Relaxed structures from a DFT study of interstitial B at the ⟨100⟩ edge dislocation in Mo (Im-3m)

They can include metastable forms and reference structures, such as a clean host or a free molecule. Learned potentials proposed many of the starting structures, and made any amorphous part.

The defect in the dipole's cell (BMo588), relaxed in PBEsol with the first 380 atoms held:
589
Lattice="33.1361 0 0 0.0801 30.9729 2.2131 0 0 8.8525" pbc="T T T"
Mo 2.434 0.115 2.214
Mo 15.677 0.063 2.215
Mo 5.752 0.269 2.214
Mo 12.323 0.321 2.215
Mo 9.05 0.395 2.215
Mo 30.522 2.029 2.214
Mo 17.471 2.063 2.214
Mo 0.67 2.172 2.214
Mo 3.99 2.324 2.214
Mo 14.122 2.3 2.215
Mo 7.349 2.524 2.214
Mo 10.694 2.629 2.215
Mo 22.416 4.029 2.215
Mo 25.617 4.036 2.215
Mo 19.206 4.133 2.215
Mo 28.83 4.128 2.214
Mo 15.973 4.303 2.215
Mo 32.056 4.253 2.214
Mo 2.166 4.386 2.214
Mo 5.458 4.538 2.214
Mo 12.685 4.525 2.216
Mo 8.857 4.796 2.215
Mo 24.039 6.228 2.215
Mo 20.884 6.273 2.215
Mo 27.196 6.273 2.215
Mo 17.724 6.394 2.215
Mo 30.359 6.372 2.214
Mo 0.39 6.494 2.215
Mo 3.573 6.622 2.215
Mo 11.289 6.626 2.218
Mo 14.548 6.554 2.215
Mo 6.757 6.777 2.215
Mo 19.416 8.543 2.215
Mo 22.511 8.459 2.215
Mo 25.614 8.457 2.215
Mo 28.721 8.528 2.214
Mo 31.82 8.642 2.214
Mo 16.344 8.687 2.215
Mo 1.76 8.773 2.214
Mo 13.34 8.846 2.216
Mo 4.787 8.926 2.214
Mo 7.712 9.121 2.216
Mo 10.466 9.086 2.216
Mo 21.018 10.728 2.215
Mo 24.078 10.677 2.214
Mo 27.144 10.715 2.214
Mo 30.202 10.817 2.214
Mo 17.98 10.856 2.215
Mo 0.104 10.951 2.214
Mo 14.979 11.032 2.215
Mo 3.113 11.105 2.214
Mo 12.019 11.245 2.215
Mo 6.087 11.284 2.215
Mo 9.059 11.44 2.216
Mo 22.566 12.93 2.214
Mo 25.606 12.921 2.214
Mo 19.54 13.039 2.215
Mo 28.644 13.005 2.214
Mo 31.664 13.139 2.214
Mo 16.539 13.212 2.215
Mo 1.531 13.295 2.214
Mo 13.554 13.409 2.215
Mo 4.524 13.46 2.214
Mo 7.526 13.598 2.215
Mo 10.556 13.59 2.215
Mo 33.128 15.487 2.214
Mo 2.993 15.645 2.214
Mo 15.066 15.583 2.214
Mo 6.005 15.781 2.215
Mo 9.036 15.83 2.215
Mo 12.066 15.757 2.214
Mo 1.456 17.835 2.215
Mo 13.58 17.935 2.214
Mo 4.477 17.969 2.215
Mo 10.555 18.044 2.214
Mo 7.514 18.054 2.215
Mo 2.918 20.157 2.215
Mo 12.102 20.246 2.214
Mo 5.977 20.26 2.215
Mo 9.043 20.297 2.214
Mo 4.4 22.446 2.214
Mo 7.506 22.517 2.214
Mo 10.61 22.515 2.213
Mo 2.761 24.602 2.214
Mo 5.925 24.702 2.214
Mo 9.081 24.747 2.214
Mo 12.236 24.702 2.214
Mo 4.29 26.847 2.214
Mo 7.504 26.938 2.214
Mo 10.705 26.945 2.214
Mo 2.599 28.945 2.214
Mo 5.874 29.08 2.214
Mo 12.366 29.101 2.214
Mo 9.124 29.161 2.214
Mo 0.778 0.038 4.427
Mo 4.091 0.192 4.427
Mo 13.983 0.196 4.428
Mo 7.407 0.346 4.428
Mo 10.68 0.395 4.428
Mo 32.161 2.1 4.427
Mo 2.322 2.247 4.427
Mo 15.801 2.174 4.428
Mo 5.661 2.414 4.427
Mo 12.339 2.514 4.428
Mo 9 2.595 4.428
Mo 24.013 4.018 4.428
Mo 20.811 4.069 4.428
Mo 27.222 4.077 4.428
Mo 17.583 4.215 4.428
Mo 30.44 4.188 4.428
Mo 0.538 4.319 4.428
Mo 14.342 4.405 4.428
Mo 3.791 4.456 4.427
Mo 7.144 4.661 4.428
Mo 10.455 4.899 4.429
Mo 22.459 6.238 4.428
Mo 25.615 6.241 4.428
Mo 19.301 6.326 4.428
Mo 28.774 6.317 4.427
Mo 31.938 6.432 4.428
Mo 16.128 6.475 4.428
Mo 1.97 6.557 4.427
Mo 12.932 6.615 4.43
Mo 5.148 6.69 4.428
Mo 8.415 6.878 4.427
Mo 24.06 8.447 4.428
Mo 20.96 8.493 4.428
Mo 27.167 8.486 4.428
Mo 17.872 8.609 4.428
Mo 30.271 8.582 4.427
Mo 0.225 8.705 4.427
Mo 3.281 8.844 4.428
Mo 14.824 8.769 4.429
Mo 11.86 8.926 4.429
Mo 6.259 9.002 4.428
Mo 9.098 9.301 4.43
Mo 22.546 10.692 4.428
Mo 25.611 10.685 4.427
Mo 19.496 10.786 4.428
Mo 28.675 10.76 4.427
Mo 16.474 10.94 4.428
Mo 31.725 10.88 4.427
Mo 1.613 11.026 4.427
Mo 13.495 11.123 4.428
Mo 4.602 11.191 4.428
Mo 7.555 11.398 4.428
Mo 10.557 11.389 4.429
Mo 21.05 12.973 4.428
Mo 27.127 12.953 4.427
Mo 18.036 13.118 4.428
Mo 30.156 13.068 4.427
Mo 0.031 13.216 4.427
Mo 15.046 13.31 4.428
Mo 3.028 13.378 4.427
Mo 6.022 13.54 4.428
Mo 12.062 13.508 4.428
Mo 9.043 13.622 4.428
Mo 31.628 15.407 4.428
Mo 16.56 15.487 4.427
Mo 1.492 15.567 4.427
Mo 4.498 15.715 4.428
Mo 13.567 15.676 4.427
Mo 7.518 15.821 4.428
Mo 10.553 15.811 4.428
Mo 2.965 17.906 4.428
Mo 5.994 18.022 4.428
Mo 12.071 18.002 4.427
Mo 9.035 18.062 4.428
Mo 1.396 20.094 4.428
Mo 4.446 20.214 4.428
Mo 13.624 20.189 4.427
Mo 7.51 20.289 4.427
Mo 10.575 20.283 4.427
Mo 2.85 22.392 4.428
Mo 5.954 22.488 4.427
Mo 9.06 22.527 4.427
Mo 12.161 22.481 4.427
Mo 4.346 24.657 4.427
Mo 7.506 24.734 4.427
Mo 10.661 24.736 4.427
Mo 2.68 26.786 4.427
Mo 5.898 26.898 4.427
Mo 12.31 26.905 4.427
Mo 9.107 26.956 4.427
Mo 0.96 28.874 4.427
Mo 4.24 29.016 4.427
Mo 14.005 29.014 4.428
Mo 7.503 29.132 4.427
Mo 10.745 29.151 4.428
Mo 32.342 30.936 4.427
Mo 2.434 0.115 6.641
Mo 15.677 0.063 6.641
Mo 5.753 0.269 6.64
Mo 12.323 0.321 6.641
Mo 9.05 0.395 6.641
Mo 30.522 2.029 6.641
Mo 17.471 2.063 6.641
Mo 0.67 2.172 6.641
Mo 3.99 2.324 6.64
Mo 14.122 2.3 6.641
Mo 7.349 2.524 6.641
Mo 10.694 2.629 6.641
Mo 22.416 4.029 6.641
Mo 25.617 4.036 6.641
Mo 19.206 4.133 6.641
Mo 28.83 4.128 6.641
Mo 15.973 4.303 6.641
Mo 32.056 4.253 6.641
Mo 2.166 4.386 6.641
Mo 5.458 4.538 6.64
Mo 12.685 4.525 6.642
Mo 8.857 4.797 6.641
Mo 24.039 6.228 6.641
Mo 20.884 6.273 6.641
Mo 27.196 6.273 6.641
Mo 17.724 6.394 6.641
Mo 30.359 6.372 6.64
Mo 0.39 6.494 6.641
Mo 3.573 6.622 6.641
Mo 11.289 6.626 6.643
Mo 14.548 6.554 6.642
Mo 6.757 6.777 6.641
Mo 19.416 8.543 6.641
Mo 22.511 8.459 6.641
Mo 25.614 8.457 6.641
Mo 28.721 8.528 6.641
Mo 31.82 8.642 6.64
Mo 16.344 8.687 6.642
Mo 1.76 8.773 6.64
Mo 13.34 8.846 6.643
Mo 4.787 8.926 6.641
Mo 7.712 9.121 6.642
Mo 10.466 9.086 6.643
Mo 21.018 10.728 6.641
Mo 24.078 10.677 6.641
Mo 27.144 10.715 6.64
Mo 30.202 10.817 6.64
Mo 17.98 10.856 6.641
Mo 0.104 10.951 6.64
Mo 14.979 11.032 6.641
Mo 3.113 11.105 6.64
Mo 12.019 11.245 6.641
Mo 6.087 11.284 6.641
Mo 9.059 11.44 6.642
Mo 22.566 12.93 6.641
Mo 25.606 12.921 6.64
Mo 19.54 13.039 6.641
Mo 28.644 13.005 6.64
Mo 31.664 13.139 6.64
Mo 16.539 13.212 6.641
Mo 1.531 13.295 6.64
Mo 13.554 13.409 6.641
Mo 4.524 13.46 6.64
Mo 7.526 13.598 6.641
Mo 10.556 13.59 6.641
Mo 33.128 15.487 6.64
Mo 2.993 15.645 6.641
Mo 15.066 15.583 6.64
Mo 6.005 15.781 6.641
Mo 9.036 15.83 6.641
Mo 12.066 15.757 6.641
Mo 1.456 17.835 6.641
Mo 13.58 17.935 6.64
Mo 4.477 17.969 6.641
Mo 10.555 18.044 6.64
Mo 7.514 18.054 6.641
Mo 2.918 20.157 6.641
Mo 12.102 20.246 6.64
Mo 5.977 20.26 6.641
Mo 9.043 20.297 6.64
Mo 4.4 22.446 6.641
Mo 7.506 22.517 6.64
Mo 10.61 22.515 6.64
Mo 2.761 24.602 6.641
Mo 5.925 24.702 6.64
Mo 9.081 24.747 6.64
Mo 12.236 24.702 6.64
Mo 4.29 26.847 6.64
Mo 7.504 26.938 6.64
Mo 10.705 26.945 6.64
Mo 2.599 28.945 6.64
Mo 5.874 29.08 6.64
Mo 12.366 29.101 6.641
Mo 9.124 29.161 6.64
Mo 0.778 0.038 8.854
Mo 4.091 0.192 8.854
Mo 13.983 0.196 8.854
Mo 7.407 0.346 8.854
Mo 10.68 0.395 8.855
Mo 32.161 2.1 8.854
Mo 2.322 2.247 8.854
Mo 15.801 2.174 8.855
Mo 5.661 2.414 8.854
Mo 12.339 2.514 8.855
Mo 9 2.595 8.855
Mo 24.013 4.018 8.855
Mo 20.811 4.069 8.854
Mo 27.222 4.077 8.854
Mo 17.583 4.215 8.854
Mo 30.44 4.188 8.854
Mo 0.538 4.319 8.854
Mo 14.341 4.405 8.855
Mo 3.791 4.456 8.854
Mo 7.144 4.661 8.855
Mo 10.456 4.897 8.856
Mo 22.459 6.238 8.855
Mo 25.615 6.241 8.855
Mo 19.301 6.326 8.855
Mo 28.774 6.317 8.854
Mo 31.938 6.432 8.855
Mo 16.128 6.475 8.855
Mo 1.97 6.557 8.854
Mo 12.932 6.615 8.857
Mo 5.148 6.69 8.855
Mo 8.415 6.878 8.854
Mo 24.06 8.447 8.855
Mo 20.96 8.493 8.855
Mo 27.167 8.486 8.854
Mo 17.872 8.609 8.855
Mo 30.271 8.582 8.854
Mo 0.225 8.705 8.854
Mo 3.281 8.844 8.854
Mo 14.824 8.769 8.856
Mo 11.86 8.926 8.856
Mo 6.259 9.002 8.855
Mo 9.098 9.301 8.856
Mo 22.546 10.692 8.854
Mo 25.611 10.685 8.854
Mo 19.496 10.786 8.855
Mo 28.675 10.76 8.854
Mo 16.474 10.94 8.855
Mo 31.725 10.88 8.854
Mo 1.613 11.026 8.854
Mo 13.495 11.123 8.855
Mo 4.602 11.192 8.854
Mo 7.555 11.398 8.854
Mo 10.557 11.389 8.855
Mo 21.05 12.973 8.854
Mo 27.127 12.953 8.854
Mo 18.036 13.118 8.855
Mo 30.156 13.068 8.854
Mo 0.031 13.216 8.854
Mo 15.046 13.31 8.855
Mo 3.028 13.378 8.854
Mo 6.022 13.54 8.855
Mo 12.062 13.508 8.855
Mo 9.043 13.622 8.855
Mo 31.628 15.407 8.854
Mo 16.56 15.487 8.854
Mo 1.492 15.567 8.854
Mo 4.498 15.715 8.855
Mo 13.567 15.676 8.854
Mo 7.518 15.821 8.855
Mo 10.553 15.811 8.854
Mo 2.965 17.906 8.854
Mo 5.994 18.022 8.855
Mo 12.071 18.002 8.854
Mo 9.035 18.062 8.854
Mo 1.396 20.094 8.855
Mo 4.446 20.214 8.854
Mo 13.624 20.189 8.854
Mo 7.51 20.289 8.854
Mo 10.575 20.283 8.854
Mo 2.85 22.392 8.854
Mo 5.954 22.488 8.854
Mo 9.06 22.527 8.854
Mo 12.161 22.481 8.854
Mo 4.346 24.657 8.854
Mo 7.506 24.734 8.854
Mo 10.661 24.736 8.853
Mo 2.68 26.786 8.854
Mo 5.898 26.898 8.854
Mo 12.31 26.905 8.854
Mo 9.107 26.956 8.854
Mo 0.96 28.874 8.854
Mo 4.24 29.016 8.854
Mo 14.005 29.014 8.854
Mo 7.503 29.132 8.854
Mo 10.745 29.151 8.854
Mo 32.342 30.936 8.854
Mo 24.005 1.811 2.213
Mo 20.757 1.89 2.214
Mo 27.245 1.886 2.214
Mo 24.089 15.147 2.215
Mo 21.059 15.213 2.215
Mo 27.116 15.197 2.215
Mo 30.127 15.33 2.215
Mo 18.055 15.383 2.215
Mo 22.573 17.386 2.216
Mo 25.595 17.394 2.216
Mo 19.565 17.548 2.215
Mo 28.595 17.521 2.215
Mo 31.589 17.68 2.215
Mo 16.579 17.758 2.214
Mo 24.07 19.57 2.218
Mo 21.095 19.692 2.216
Mo 27.031 19.711 2.215
Mo 18.135 19.927 2.215
Mo 30.006 19.87 2.215
Mo 33.016 20.022 2.215
Mo 15.136 20.115 2.214
Mo 22.643 21.826 2.219
Mo 25.41 21.907 2.217
Mo 19.766 22.099 2.214
Mo 28.339 22.06 2.213
Mo 31.363 22.201 2.214
Mo 1.303 22.331 2.214
Mo 16.765 22.284 2.214
Mo 13.703 22.432 2.214
Mo 21.79 24.203 2.212
Mo 26.37 24.246 2.208
Mo 18.566 24.409 2.213
Mo 29.569 24.351 2.213
Mo 32.738 24.48 2.213
Mo 15.397 24.582 2.214
Mo 23.871 26.073 2.21
Mo 20.503 26.418 2.212
Mo 27.713 26.448 2.211
Mo 30.963 26.59 2.213
Mo 1.068 26.721 2.214
Mo 17.17 26.667 2.214
Mo 13.921 26.842 2.214
Mo 22.382 28.423 2.212
Mo 25.709 28.386 2.212
Mo 19.017 28.674 2.213
Mo 29.142 28.655 2.213
Mo 32.452 28.804 2.214
Mo 15.659 28.908 2.214
Mo 24.071 30.559 2.212
Mo 20.788 30.695 2.213
Mo 27.354 30.687 2.213
Mo 17.439 30.912 2.214
Mo 30.682 30.862 2.214
Mo 24.653 24.24 4.339
Mo 22.384 1.83 4.427
Mo 25.62 1.829 4.427
Mo 19.114 1.971 4.427
Mo 28.878 1.957 4.427
Mo 24.087 12.913 4.427
Mo 22.573 15.165 4.427
Mo 25.606 15.159 4.427
Mo 19.555 15.29 4.428
Mo 28.623 15.262 4.427
Mo 24.083 17.363 4.427
Mo 27.098 17.443 4.425
Mo 21.063 17.452 4.426
Mo 30.092 17.598 4.428
Mo 18.071 17.65 4.428
Mo 33.09 17.758 4.428
Mo 15.082 17.854 4.427
Mo 22.576 19.583 4.433
Mo 25.561 19.613 4.432
Mo 19.618 19.819 4.428
Mo 28.517 19.79 4.427
Mo 31.507 19.95 4.428
Mo 16.641 20.028 4.427
Mo 24.016 21.768 4.435
Mo 21.232 21.967 4.43
Mo 26.865 21.992 4.42
Mo 29.841 22.131 4.426
Mo 18.281 22.187 4.426
Mo 32.898 22.268 4.427
Mo 15.241 22.365 4.427
Mo 20.166 24.302 4.426
Mo 27.982 24.292 4.421
Mo 31.154 24.417 4.426
Mo 1.184 24.541 4.427
Mo 16.996 24.499 4.427
Mo 13.82 24.65 4.427
Mo 22.233 26.245 4.422
Mo 26.056 26.338 4.423
Mo 29.35 26.521 4.426
Mo 18.832 26.558 4.426
Mo 32.591 26.655 4.426
Mo 15.545 26.761 4.427
Mo 24.071 28.316 4.438
Mo 20.714 28.538 4.424
Mo 27.467 28.558 4.424
Mo 30.806 28.732 4.427
Mo 17.335 28.796 4.428
Mo 22.441 30.605 4.427
Mo 25.706 30.596 4.423
Mo 19.123 30.798 4.426
Mo 29.021 30.779 4.427
Mo 24.005 1.811 6.641
Mo 20.757 1.89 6.64
Mo 27.245 1.886 6.64
Mo 24.089 15.147 6.641
Mo 21.059 15.213 6.641
Mo 27.117 15.198 6.64
Mo 30.127 15.33 6.641
Mo 18.054 15.382 6.641
Mo 22.57 17.378 6.641
Mo 25.596 17.384 6.642
Mo 19.562 17.547 6.641
Mo 28.596 17.52 6.641
Mo 31.589 17.679 6.641
Mo 16.578 17.757 6.641
Mo 24.071 19.539 6.643
Mo 21.086 19.665 6.643
Mo 27.047 19.681 6.642
Mo 18.131 19.928 6.641
Mo 30.012 19.87 6.641
Mo 33.018 20.022 6.641
Mo 15.134 20.115 6.64
Mo 22.641 21.802 6.647
Mo 25.441 21.858 6.645
Mo 19.766 22.093 6.641
Mo 28.34 22.059 6.639
Mo 31.361 22.202 6.64
Mo 1.302 22.331 6.641
Mo 16.767 22.284 6.641
Mo 13.703 22.432 6.64
B 24.063 23.697 6.613
Mo 21.78 24.196 6.638
Mo 26.373 24.234 6.634
Mo 18.558 24.411 6.64
Mo 29.565 24.354 6.639
Mo 32.736 24.479 6.64
Mo 15.395 24.582 6.64
Mo 23.838 25.982 6.629
Mo 20.489 26.433 6.64
Mo 27.724 26.451 6.638
Mo 30.966 26.589 6.64
Mo 1.068 26.721 6.64
Mo 17.166 26.666 6.64
Mo 13.921 26.842 6.64
Mo 22.385 28.418 6.639
Mo 25.727 28.395 6.637
Mo 19.013 28.674 6.639
Mo 29.146 28.654 6.64
Mo 32.452 28.804 6.64
Mo 15.659 28.908 6.641
Mo 24.072 30.563 6.639
Mo 20.786 30.693 6.639
Mo 27.356 30.686 6.64
Mo 17.438 30.914 6.641
Mo 30.683 30.863 6.64
Mo 26.049 26.335 8.848
Mo 24.071 28.315 8.835
Mo 22.384 1.831 8.853
Mo 25.619 1.829 8.853
Mo 19.114 1.971 8.853
Mo 28.878 1.956 8.854
Mo 24.087 12.913 8.854
Mo 22.573 15.165 8.855
Mo 25.605 15.159 8.855
Mo 19.555 15.29 8.855
Mo 28.623 15.262 8.854
Mo 24.083 17.362 8.857
Mo 27.098 17.442 8.857
Mo 21.062 17.451 8.857
Mo 30.093 17.597 8.854
Mo 18.071 17.651 8.854
Mo 33.09 17.758 8.855
Mo 15.082 17.854 8.854
Mo 22.575 19.579 8.854
Mo 25.562 19.609 8.852
Mo 19.618 19.82 8.856
Mo 28.518 19.79 8.855
Mo 31.507 19.949 8.853
Mo 16.64 20.028 8.854
Mo 24.016 21.753 8.86
Mo 21.233 21.968 8.856
Mo 26.866 21.991 8.861
Mo 29.841 22.13 8.854
Mo 18.281 22.187 8.853
Mo 32.898 22.268 8.854
Mo 15.241 22.365 8.854
Mo 24.655 24.225 8.902
Mo 20.166 24.302 8.852
Mo 27.981 24.292 8.854
Mo 31.154 24.417 8.853
Mo 1.184 24.541 8.853
Mo 16.996 24.499 8.854
Mo 13.82 24.65 8.853
Mo 22.241 26.242 8.854
Mo 29.349 26.521 8.851
Mo 18.833 26.558 8.853
Mo 32.591 26.655 8.854
Mo 15.545 26.76 8.854
Mo 20.715 28.538 8.854
Mo 27.464 28.557 8.854
Mo 30.806 28.731 8.852
Mo 17.334 28.796 8.853
Mo 22.441 30.605 8.852
Mo 25.706 30.595 8.854
Mo 19.123 30.797 8.853
Mo 29.02 30.779 8.853

The defect in the perfect supercell (BMo252), relaxed in PBEsol with the first 48 atoms held:
253
Lattice="21.9088 0 0 10.9544 19.9182 0 0 0 8.8525" pbc="T T T"
Mo 10.954 2.213 0
Mo 10.954 6.639 0
Mo 9.39 8.853 0
Mo 12.519 8.853 0
Mo 7.825 11.066 0
Mo 10.954 11.066 0
Mo 14.084 11.066 0
Mo 15.649 13.279 0
Mo 28.169 13.279 0
Mo 20.344 15.492 0
Mo 23.474 15.492 0
Mo 21.909 17.705 0
Mo 10.954 0 2.213
Mo 10.954 4.426 2.213
Mo 10.954 8.853 2.213
Mo 9.39 11.066 2.213
Mo 12.519 11.066 2.213
Mo 17.214 13.279 2.213
Mo 26.604 13.279 2.213
Mo 18.779 15.492 2.213
Mo 21.909 15.492 2.213
Mo 25.039 15.492 2.213
Mo 20.344 17.705 2.213
Mo 23.474 17.705 2.213
Mo 10.954 2.213 4.426
Mo 10.954 6.639 4.426
Mo 9.39 8.853 4.426
Mo 12.519 8.853 4.426
Mo 7.825 11.066 4.426
Mo 10.954 11.066 4.426
Mo 14.084 11.066 4.426
Mo 15.649 13.279 4.426
Mo 28.169 13.279 4.426
Mo 20.344 15.492 4.426
Mo 23.474 15.492 4.426
Mo 21.909 17.705 4.426
Mo 10.954 0 6.639
Mo 10.954 4.426 6.639
Mo 10.954 8.853 6.639
Mo 9.39 11.066 6.639
Mo 12.519 11.066 6.639
Mo 17.214 13.279 6.639
Mo 26.604 13.279 6.639
Mo 18.779 15.492 6.639
Mo 21.909 15.492 6.639
Mo 25.039 15.492 6.639
Mo 20.344 17.705 6.639
Mo 23.474 17.705 6.639
Mo 7.821 2.213 -0.001
Mo 14.087 2.214 -0.001
Mo 3.131 4.447 0.024
Mo 6.256 4.427 0.002
Mo 12.518 4.426 0
Mo 15.651 4.426 0.003
Mo 18.778 4.448 0.021
Mo 4.706 6.648 0.008
Mo 7.828 6.639 0.002
Mo 14.08 6.639 0.002
Mo 17.202 6.646 0.007
Mo 20.303 6.715 0.025
Mo 23.515 6.715 0.028
Mo 6.264 8.854 0.005
Mo 15.644 8.855 0.005
Mo 18.766 8.875 0.015
Mo 21.908 8.883 0.028
Mo 25.052 8.875 0.015
Mo 17.211 11.072 0.006
Mo 20.341 11.08 0.011
Mo 23.477 11.079 0.012
Mo 26.606 11.071 0.007
Mo 18.778 13.283 0.003
Mo 21.909 13.286 0.006
Mo 25.04 13.284 0.003
Mo 21.911 4.721 0.302
Mo 7.827 0 2.211
Mo 14.081 0 2.211
Mo 3.148 2.209 2.203
Mo 6.264 2.212 2.209
Mo 9.391 2.214 2.211
Mo 12.518 2.213 2.211
Mo 15.645 2.213 2.211
Mo 18.76 2.212 2.201
Mo 21.908 2.22 2.201
Mo 4.709 4.43 2.217
Mo 7.828 4.427 2.213
Mo 14.08 4.427 2.215
Mo 17.201 4.429 2.217
Mo 6.263 6.642 2.22
Mo 9.389 6.639 2.213
Mo 12.517 6.639 2.214
Mo 15.645 6.641 2.219
Mo 18.768 6.661 2.239
Mo 25.05 6.662 2.242
Mo 7.828 8.854 2.215
Mo 14.08 8.853 2.215
Mo 17.206 8.86 2.223
Mo 20.337 8.878 2.242
Mo 23.481 8.878 2.243
Mo 26.611 8.861 2.224
Mo 6.263 11.068 2.216
Mo 15.647 11.067 2.217
Mo 18.775 11.076 2.223
Mo 21.909 11.08 2.23
Mo 25.043 11.078 2.225
Mo 7.823 13.274 2.208
Mo 10.954 13.273 2.206
Mo 14.086 13.274 2.208
Mo 20.343 13.285 2.219
Mo 23.474 13.285 2.218
Mo 9.388 15.479 2.2
Mo 12.522 15.479 2.202
Mo 15.652 15.489 2.208
Mo 28.167 15.489 2.208
Mo 10.955 17.683 2.176
Mo 14.089 17.694 2.197
Mo 17.217 17.704 2.207
Mo 26.6 17.703 2.206
Mo 29.729 17.693 2.196
Mo 12.523 19.913 2.169
Mo 15.655 19.915 2.201
Mo 28.163 19.914 2.199
Mo 31.295 19.912 2.168
Mo 20.301 4.448 2.281
Mo 23.518 4.448 2.282
Mo 21.91 6.714 2.308
Mo 10.953 19.844 4.333
Mo 6.263 -0.001 4.421
Mo 9.391 0 4.425
Mo 12.519 0.001 4.426
Mo 15.646 -0.002 4.42
Mo 1.607 2.192 4.36
Mo 4.707 2.211 4.423
Mo 7.828 2.213 4.425
Mo 14.08 2.213 4.426
Mo 17.2 2.21 4.423
Mo 20.299 2.191 4.359
Mo 3.148 4.427 4.439
Mo 6.263 4.427 4.429
Mo 9.39 4.426 4.428
Mo 12.517 4.425 4.428
Mo 15.644 4.428 4.43
Mo 18.761 4.431 4.438
Mo 21.908 4.42 4.439
Mo 4.7 6.644 4.441
Mo 7.827 6.64 4.428
Mo 14.081 6.64 4.428
Mo 17.208 6.643 4.439
Mo 6.263 8.855 4.433
Mo 15.646 8.854 4.433
Mo 18.774 8.864 4.443
Mo 25.043 8.865 4.444
Mo 17.212 11.069 4.432
Mo 20.342 11.079 4.438
Mo 23.476 11.079 4.439
Mo 26.606 11.069 4.431
Mo 9.389 13.273 4.421
Mo 12.52 13.273 4.42
Mo 18.777 13.284 4.431
Mo 21.909 13.285 4.433
Mo 25.041 13.284 4.431
Mo 10.954 15.477 4.41
Mo 14.088 15.482 4.416
Mo 17.216 15.491 4.422
Mo 26.601 15.49 4.423
Mo 29.729 15.48 4.415
Mo 12.526 17.68 4.398
Mo 15.657 17.698 4.417
Mo 18.783 17.705 4.425
Mo 25.035 17.704 4.424
Mo 28.161 17.697 4.416
Mo 31.291 17.68 4.397
Mo 14.095 19.897 4.401
Mo 29.722 19.896 4.398
Mo 20.34 6.645 4.471
Mo 23.476 6.646 4.473
Mo 21.909 8.875 4.464
Mo 21.907 1.918 6.34
Mo 7.828 0.001 6.638
Mo 14.08 0 6.637
Mo 3.13 2.192 6.62
Mo 6.257 2.214 6.637
Mo 9.39 2.213 6.639
Mo 12.52 2.214 6.64
Mo 15.652 2.213 6.638
Mo 18.778 2.192 6.616
Mo 4.68 4.426 6.648
Mo 7.821 4.426 6.64
Mo 14.087 4.427 6.64
Mo 17.228 4.426 6.646
Mo 6.264 6.64 6.645
Mo 9.39 6.639 6.64
Mo 12.517 6.638 6.641
Mo 15.645 6.641 6.645
Mo 7.826 8.853 6.641
Mo 14.082 8.852 6.641
Mo 17.208 8.86 6.648
Mo 26.609 8.86 6.649
Mo 6.262 11.067 6.642
Mo 15.647 11.067 6.642
Mo 18.776 11.074 6.647
Mo 25.041 11.074 6.648
Mo 7.824 13.274 6.636
Mo 10.954 13.273 6.633
Mo 14.085 13.275 6.636
Mo 20.343 13.285 6.644
Mo 23.474 13.285 6.644
Mo 9.386 15.479 6.628
Mo 12.522 15.478 6.628
Mo 15.652 15.486 6.633
Mo 28.166 15.487 6.633
Mo 10.956 17.675 6.612
Mo 14.097 17.683 6.625
Mo 17.219 17.703 6.635
Mo 26.599 17.704 6.635
Mo 29.72 17.683 6.625
Mo 12.56 19.843 6.616
Mo 31.257 19.842 6.612
Mo 15.66 19.911 6.633
Mo 28.157 19.91 6.631
Mo 20.362 4.412 6.665
Mo 23.456 4.414 6.668
Mo 18.767 6.656 6.654
Mo 21.906 6.666 6.68
Mo 25.049 6.655 6.656
Mo 20.338 8.873 6.654
Mo 23.478 8.872 6.655
Mo 21.909 11.078 6.654
B 21.908 3.321 7.746
Mo 6.264 -0.001 8.847
Mo 15.645 0 8.847
Mo 1.546 2.229 8.828
Mo 4.68 2.214 8.847
Mo 17.228 2.214 8.844
Mo 20.361 2.225 8.826
Mo 9.389 13.273 8.847
Mo 12.52 13.273 8.848
Mo 10.954 15.48 8.838
Mo 14.087 15.484 8.845
Mo 17.216 15.491 8.85
Mo 26.602 15.491 8.85
Mo 29.731 15.484 8.844
Mo 12.525 17.685 8.839
Mo 15.655 17.698 8.844
Mo 28.163 17.698 8.844
Mo 31.294 17.686 8.837
Mo 10.957 19.892 8.813
Mo 14.096 19.902 8.838
Mo 29.723 19.903 8.837
Mo 9.392 0.001 8.851
Mo 12.518 0 8.852
Mo 9.388 4.425 8.851
Mo 18.781 17.705 8.851
Mo 25.037 17.705 8.851
